Relaxed structures: ZrTi3Ge2

In ZrTi3Ge2, a fraction x of the Zr atoms was replaced by Hf. Every composition used one cell of 12 atoms with 2 of these sites, and the atoms and the lattice relaxed.

ZrTi3Ge2 (Fmm2), relaxed in r2SCAN (our DFT code):
{"group": "Fmm2", "cell": {"a": 5.304, "b": 5.305, "c": 14.675}, "sites": [["Ge", "4a", 0, 0, 0.1841], ["Ge", "4a", 0, 0, 0.4517], ["Ti", "4a", 0, 0, 0.6415], ["Ti", "8b", 0.25, 0.25, 0.3164], ["Zr", "4a", 0, 0, 0.9983]]}

ZrTi3Ge2 (started in Fmm2), relaxed in PBEsol (our DFT code) (doubtful: it relaxed to a cell whose proportions differ from the given one's by over 8%):
{"group": "I4mm", "cell": {"a": 3.704, "c": 14.621}, "sites": [["Ge", "2a", 0, 0, 0.184], ["Ge", "2a", 0, 0, 0.4518], ["Ti", "2a", 0, 0, 0.64], ["Ti", "4b", 0, 0.5, 0.3167], ["Zr", "2a", 0, 0, 0.9992]]}

ZrTi3Ge2 (Fmm2), relaxed in BLYP (VASP):
{"group": "Fmm2", "cell": {"a": 5.387, "b": 5.387, "c": 14.958}, "sites": [["Ge", "4a", 0, 0, 0.1831], ["Ge", "4a", 0, 0, 0.4529], ["Ti", "4a", 0, 0, 0.6411], ["Ti", "8b", 0.25, 0.25, 0.3164], ["Zr", "4a", 0, 0, 0.9984]]}

HfZrTi6Ge4 (Amm2), relaxed in BLYP (VASP):
{"group": "Amm2", "cell": {"a": 5.379, "b": 5.378, "c": 14.912}, "sites": [["Ge", "2a", 0, 0, 0.5466], ["Ge", "2a", 0, 0, 0.8179], ["Ge", "2b", 0.5, 0, 0.0466], ["Ge", "2b", 0.5, 0, 0.3167], ["Hf", "2a", 0, 0, 0.0023], ["Ti", "2a", 0, 0, 0.3591], ["Ti", "2b", 0.5, 0, 0.8593], ["Ti", "8f", 0.2495, 0.2498, 0.1833], ["Zr", "2b", 0.5, 0, 0.5014]]}

HfZrTi6Ge4 (Amm2), relaxed in MS-PBEl (VASP):
{"group": "Amm2", "cell": {"a": 5.279, "b": 5.297, "c": 14.662}, "sites": [["Ge", "2a", 0, 0, 0.548], ["Ge", "2a", 0, 0, 0.8171], ["Ge", "2b", 0.5, 0, 0.048], ["Ge", "2b", 0.5, 0, 0.3153], ["Hf", "2a", 0, 0, 0.002], ["Ti", "2a", 0, 0, 0.3599], ["Ti", "2b", 0.5, 0, 0.86], ["Ti", "8f", 0.2493, 0.2499, 0.183], ["Zr", "2b", 0.5, 0, 0.5008]]}

HfZrTi6Ge4 (Amm2), relaxed in HSE06 (our DFT code):
{"group": "Amm2", "cell": {"a": 5.289, "b": 5.276, "c": 14.605}, "sites": [["Ge", "2a", 0, 0, 0.1839], ["Ge", "2a", 0, 0, 0.4516], ["Ge", "2b", 0.5, 0, 0.6846], ["Ge", "2b", 0.5, 0, 0.9516], ["Hf", "2a", 0, 0, 0.9981], ["Ti", "2a", 0, 0, 0.641], ["Ti", "2b", 0.5, 0, 0.1407], ["Ti", "8f", 0.2497, 0.2498, 0.8166], ["Zr", "2b", 0.5, 0, 0.499]]}

HfTi3Ge2 (Fmm2), relaxed in r2SCAN (our DFT code):
{"group": "Fmm2", "cell": {"a": 5.281, "b": 5.283, "c": 14.588}, "sites": [["Ge", "4a", 0, 0, 0.1833], ["Ge", "4a", 0, 0, 0.4526], ["Hf", "4a", 0, 0, 0.998], ["Ti", "4a", 0, 0, 0.6405], ["Ti", "8b", 0.25, 0.25, 0.317]]}

HfTi3Ge2 (Fmm2), relaxed in PBEsol (our DFT code) (doubtful: it relaxed to a cell whose proportions differ from the given one's by over 8%):
{"group": "Fmm2", "cell": {"a": 5.221, "b": 5.221, "c": 14.544}, "sites": [["Ge", "4a", 0, 0, 0.1835], ["Ge", "4a", 0, 0, 0.4525], ["Hf", "4a", 0, 0, 0.999], ["Ti", "4a", 0, 0, 0.6392], ["Ti", "8b", 0.25, 0.25, 0.3171]]}

HfTi3Ge2 (Fmm2), relaxed in HSE06 (our DFT code):
{"group": "Fmm2", "cell": {"a": 5.271, "b": 5.282, "c": 14.571}, "sites": [["Ge", "4a", 0, 0, 0.184], ["Ge", "4a", 0, 0, 0.4519], ["Hf", "4a", 0, 0, 0.9984], ["Ti", "4a", 0, 0, 0.6405], ["Ti", "8b", 0.25, 0.25, 0.3168]]}
